Relaxed structures from a DFT study of SiCl adsorbed on Si-terminated tetragonal MoSi2(112)

They can include metastable forms and reference structures, such as a clean host or a free molecule. Learned potentials proposed many of the starting structures, and made any amorphous part.

A slab (ClMo24Si61), relaxed in rev-vdW-DF2 with the first 48 atoms held:
86
Lattice="12.8556 0 0 -3.222 9.6417 0 0 0 25" pbc="T T F"
Si 3.178 3.18 6
Si 9.606 3.18 6
Si -0.039 6.394 6
Si 6.389 6.394 6
Si 3.172 9.608 6
Si 9.6 9.608 6
Si 5.609 2.397 6.673
Si 12.036 2.397 6.673
Si 2.392 5.611 6.673
Si 8.82 5.611 6.673
Si -0.825 8.825 6.673
Si 5.603 8.825 6.673
Mo 1.581 1.583 7.321
Mo 8.009 1.583 7.321
Mo 4.793 4.797 7.321
Mo 11.22 4.797 7.321
Mo 1.576 8.011 7.321
Mo 8.004 8.011 7.321
Si 3.982 0.769 7.968
Si 10.41 0.769 7.968
Si 0.765 3.983 7.968
Si 7.193 3.983 7.968
Si 3.977 7.197 7.968
Si 10.404 7.197 7.968
Si 3.196 3.199 8.641
Si 9.624 3.199 8.641
Si -0.02 6.413 8.641
Si 6.407 6.413 8.641
Si 3.191 9.627 8.641
Si 9.619 9.627 8.641
Mo 5.597 2.385 9.289
Mo 12.024 2.385 9.289
Mo 2.38 5.599 9.289
Mo 8.808 5.599 9.289
Mo -0.836 8.813 9.289
Mo 5.591 8.813 9.289
Si 1.57 1.571 9.937
Si 7.997 1.571 9.937
Si 4.781 4.785 9.937
Si 11.209 4.785 9.937
Si 1.564 7.999 9.937
Si 7.992 7.999 9.937
Si 4 0.787 10.609
Si 10.428 0.787 10.609
Si 0.784 4.001 10.609
Si 7.212 4.001 10.609
Si 3.995 7.215 10.609
Si 10.423 7.215 10.609
Mo 3.201 3.195 11.28
Mo 9.608 3.192 11.271
Mo -0.028 6.413 11.28
Mo 6.401 6.399 11.296
Mo 3.181 9.612 11.272
Mo 9.606 9.618 11.271
Si 5.61 2.38 11.871
Si 12.034 2.403 11.856
Si 2.387 5.6 11.904
Si 8.814 5.619 11.868
Si -0.814 8.824 11.859
Si 5.587 8.837 11.869
Si 4.834 4.761 12.487
Si 1.56 1.574 12.704
Si 8.014 1.56 12.722
Si 11.205 4.775 12.707
Si 1.573 8.022 12.707
Si 8.032 8.028 12.684
Mo 4.032 0.818 13.187
Mo 10.457 0.834 13.172
Mo 0.794 4.013 13.159
Mo 7.233 4.02 13.174
Mo 4.036 7.204 13.169
Mo -2.42 7.254 13.178
Si 3.152 3.177 13.885
Si 9.62 3.163 13.877
Si -0.139 6.41 13.859
Si 6.44 6.37 13.907
Si 3.23 9.526 13.89
Si 9.582 9.632 13.876
Si -0.903 9.063 14.349
Si 5.951 2.199 14.354
Si -0.723 2.448 14.359
Si 9.056 5.524 14.367
Si 2.103 5.927 14.427
Si 5.902 8.725 14.352
Si 4.324 5.203 14.873
Cl 4.906 4.974 16.867

A slab (ClMo24Si61), relaxed in rev-vdW-DF2 with the first 48 atoms held:
86
Lattice="12.8556 0 0 -3.222 9.6417 0 0 0 25" pbc="T T F"
Si 3.178 3.18 6
Si 9.606 3.18 6
Si -0.039 6.394 6
Si 6.389 6.394 6
Si 3.172 9.608 6
Si 9.6 9.608 6
Si 5.609 2.397 6.673
Si 12.036 2.397 6.673
Si 2.392 5.611 6.673
Si 8.82 5.611 6.673
Si -0.825 8.825 6.673
Si 5.603 8.825 6.673
Mo 1.581 1.583 7.321
Mo 8.009 1.583 7.321
Mo 4.793 4.797 7.321
Mo 11.22 4.797 7.321
Mo 1.576 8.011 7.321
Mo 8.004 8.011 7.321
Si 3.982 0.769 7.968
Si 10.41 0.769 7.968
Si 0.765 3.983 7.968
Si 7.193 3.983 7.968
Si 3.977 7.197 7.968
Si 10.404 7.197 7.968
Si 3.196 3.199 8.641
Si 9.624 3.199 8.641
Si -0.02 6.413 8.641
Si 6.407 6.413 8.641
Si 3.191 9.627 8.641
Si 9.619 9.627 8.641
Mo 5.597 2.385 9.289
Mo 12.024 2.385 9.289
Mo 2.38 5.599 9.289
Mo 8.808 5.599 9.289
Mo -0.836 8.813 9.289
Mo 5.591 8.813 9.289
Si 1.57 1.571 9.937
Si 7.997 1.571 9.937
Si 4.781 4.785 9.937
Si 11.209 4.785 9.937
Si 1.564 7.999 9.937
Si 7.992 7.999 9.937
Si 4 0.787 10.609
Si 10.428 0.787 10.609
Si 0.784 4.001 10.609
Si 7.212 4.001 10.609
Si 3.995 7.215 10.609
Si 10.423 7.215 10.609
Mo 3.187 3.184 11.272
Mo 9.612 3.191 11.27
Mo -0.016 6.408 11.28
Mo 6.391 6.406 11.272
Mo 3.185 9.613 11.295
Mo 9.611 9.626 11.281
Si 5.593 2.409 11.869
Si 12.047 2.396 11.859
Si 2.393 5.594 11.871
Si 8.817 5.617 11.856
Si -0.83 8.813 11.904
Si 5.597 8.833 11.868
Si 1.617 7.975 12.488
Si 1.578 1.594 12.707
Si 8.038 1.601 12.683
Si 4.798 4.774 12.723
Si 11.199 4.787 12.703
Si 7.989 7.989 12.707
Mo 4.042 0.776 13.17
Mo 10.441 0.826 13.178
Mo 0.815 4.032 13.187
Mo 7.24 4.048 13.172
Mo 4.016 7.234 13.174
Mo 10.433 7.226 13.159
Si 3.235 3.099 13.891
Si 9.587 3.205 13.876
Si -0.065 6.391 13.884
Si 6.403 6.377 13.878
Si 3.225 9.585 13.904
Si 9.498 9.622 13.86
Si 11.957 2.636 14.348
Si 5.906 2.299 14.353
Si 2.734 5.414 14.354
Si 8.914 5.664 14.359
Si 5.838 8.738 14.366
Si -1.115 9.143 14.426
Si 1.105 8.419 14.872
Cl 1.697 8.21 16.866

A slab (ClMo24Si61), relaxed in rev-vdW-DF2 with the first 48 atoms held:
86
Lattice="12.8556 0 0 -3.222 9.6417 0 0 0 25" pbc="T T F"
Si 3.178 3.18 6
Si 9.606 3.18 6
Si -0.039 6.394 6
Si 6.389 6.394 6
Si 3.172 9.608 6
Si 9.6 9.608 6
Si 5.609 2.397 6.673
Si 12.036 2.397 6.673
Si 2.392 5.611 6.673
Si 8.82 5.611 6.673
Si -0.825 8.825 6.673
Si 5.603 8.825 6.673
Mo 1.581 1.583 7.321
Mo 8.009 1.583 7.321
Mo 4.793 4.797 7.321
Mo 11.22 4.797 7.321
Mo 1.576 8.011 7.321
Mo 8.004 8.011 7.321
Si 3.982 0.769 7.968
Si 10.41 0.769 7.968
Si 0.765 3.983 7.968
Si 7.193 3.983 7.968
Si 3.977 7.197 7.968
Si 10.404 7.197 7.968
Si 3.196 3.199 8.641
Si 9.624 3.199 8.641
Si -0.02 6.413 8.641
Si 6.407 6.413 8.641
Si 3.191 9.627 8.641
Si 9.619 9.627 8.641
Mo 5.597 2.385 9.289
Mo 12.024 2.385 9.289
Mo 2.38 5.599 9.289
Mo 8.808 5.599 9.289
Mo -0.836 8.813 9.289
Mo 5.591 8.813 9.289
Si 1.57 1.571 9.937
Si 7.997 1.571 9.937
Si 4.781 4.785 9.937
Si 11.209 4.785 9.937
Si 1.564 7.999 9.937
Si 7.992 7.999 9.937
Si 4 0.787 10.609
Si 10.428 0.787 10.609
Si 0.784 4.001 10.609
Si 7.212 4.001 10.609
Si 3.995 7.215 10.609
Si 10.423 7.215 10.609
Mo 3.189 3.187 11.256
Mo 9.631 3.18 11.325
Mo -0.033 6.403 11.269
Mo 6.393 6.408 11.255
Mo 3.177 9.621 11.272
Mo 9.617 9.619 11.277
Si 2.393 5.62 11.842
Si 5.6 8.816 11.829
Si 5.608 2.394 11.855
Si 8.833 5.61 11.858
Si -0.83 8.82 11.855
Si 12.026 2.399 11.967
Si 1.623 1.589 12.602
Si 7.99 1.606 12.723
Si 4.767 4.794 12.713
Si 11.247 4.801 12.731
Si 1.571 7.998 12.719
Si 7.98 8.015 12.697
Mo 4.011 0.815 13.182
Mo 10.441 0.765 13.202
Mo 0.839 4.024 13.16
Mo 7.198 4.04 13.152
Mo -2.41 7.241 13.174
Mo 4.005 7.233 13.175
Si 6.34 6.428 13.847
Si 6.358 0.024 13.868
Si 3.165 3.187 13.857
Si 9.489 3.366 13.899
Si -0.022 6.363 13.872
Si 9.592 9.565 13.871
Si 2.45 5.649 14.322
Si 8.648 5.918 14.349
Si -0.629 8.733 14.335
Si 5.477 9.018 14.277
Si 5.537 2.61 14.352
Si -0.232 2.213 14.561
Si 10.508 1.963 15.404
Cl 9.679 1.778 17.296

A slab (ClMo24Si61), relaxed in rev-vdW-DF2 with the first 48 atoms held:
86
Lattice="12.8556 0 0 -3.222 9.6417 0 0 0 25" pbc="T T F"
Si 3.178 3.18 6
Si 9.606 3.18 6
Si -0.039 6.394 6
Si 6.389 6.394 6
Si 3.172 9.608 6
Si 9.6 9.608 6
Si 5.609 2.397 6.673
Si 12.036 2.397 6.673
Si 2.392 5.611 6.673
Si 8.82 5.611 6.673
Si -0.825 8.825 6.673
Si 5.603 8.825 6.673
Mo 1.581 1.583 7.321
Mo 8.009 1.583 7.321
Mo 4.793 4.797 7.321
Mo 11.22 4.797 7.321
Mo 1.576 8.011 7.321
Mo 8.004 8.011 7.321
Si 3.982 0.769 7.968
Si 10.41 0.769 7.968
Si 0.765 3.983 7.968
Si 7.193 3.983 7.968
Si 3.977 7.197 7.968
Si 10.404 7.197 7.968
Si 3.196 3.199 8.641
Si 9.624 3.199 8.641
Si -0.02 6.413 8.641
Si 6.407 6.413 8.641
Si 3.191 9.627 8.641
Si 9.619 9.627 8.641
Mo 5.597 2.385 9.289
Mo 12.024 2.385 9.289
Mo 2.38 5.599 9.289
Mo 8.808 5.599 9.289
Mo -0.836 8.813 9.289
Mo 5.591 8.813 9.289
Si 1.57 1.571 9.937
Si 7.997 1.571 9.937
Si 4.781 4.785 9.937
Si 11.209 4.785 9.937
Si 1.564 7.999 9.937
Si 7.992 7.999 9.937
Si 4 0.787 10.609
Si 10.428 0.787 10.609
Si 0.784 4.001 10.609
Si 7.212 4.001 10.609
Si 3.995 7.215 10.609
Si 10.423 7.215 10.609
Mo 3.187 3.186 11.262
Mo 9.617 3.203 11.285
Mo -0.021 6.399 11.269
Mo 6.407 6.398 11.25
Mo 3.176 9.619 11.253
Mo 9.61 9.612 11.29
Si 5.614 2.404 11.848
Si 2.401 5.629 11.848
Si -0.817 8.834 11.846
Si 12.031 2.405 11.862
Si 8.822 5.61 11.903
Si 5.585 8.819 11.957
Si 8.024 7.977 12.539
Si 8.03 1.535 12.739
Si 1.628 1.588 12.71
Si 4.792 4.756 12.712
Si 11.225 4.795 12.726
Si 1.6 7.995 12.718
Mo 3.986 7.193 13.15
Mo 4.043 0.818 13.167
Mo 10.497 0.797 13.18
Mo 0.808 4.024 13.174
Mo 7.219 4.042 13.167
Mo -2.39 7.251 13.159
Si 6.347 6.38 13.842
Si 3.232 3.131 13.868
Si 9.642 3.084 13.873
Si -0.008 6.326 13.879
Si 3.27 9.514 13.895
Si -3.17 9.581 13.866
Si 5.922 2.245 14.305
Si -0.545 2.283 14.325
Si 2.643 5.484 14.319
Si -0.467 8.666 14.289
Si 9.077 5.339 14.436
Si 7.202 8.479 14.795
Si 9.212 7.394 15.482
Cl -2.582 7.727 17.257
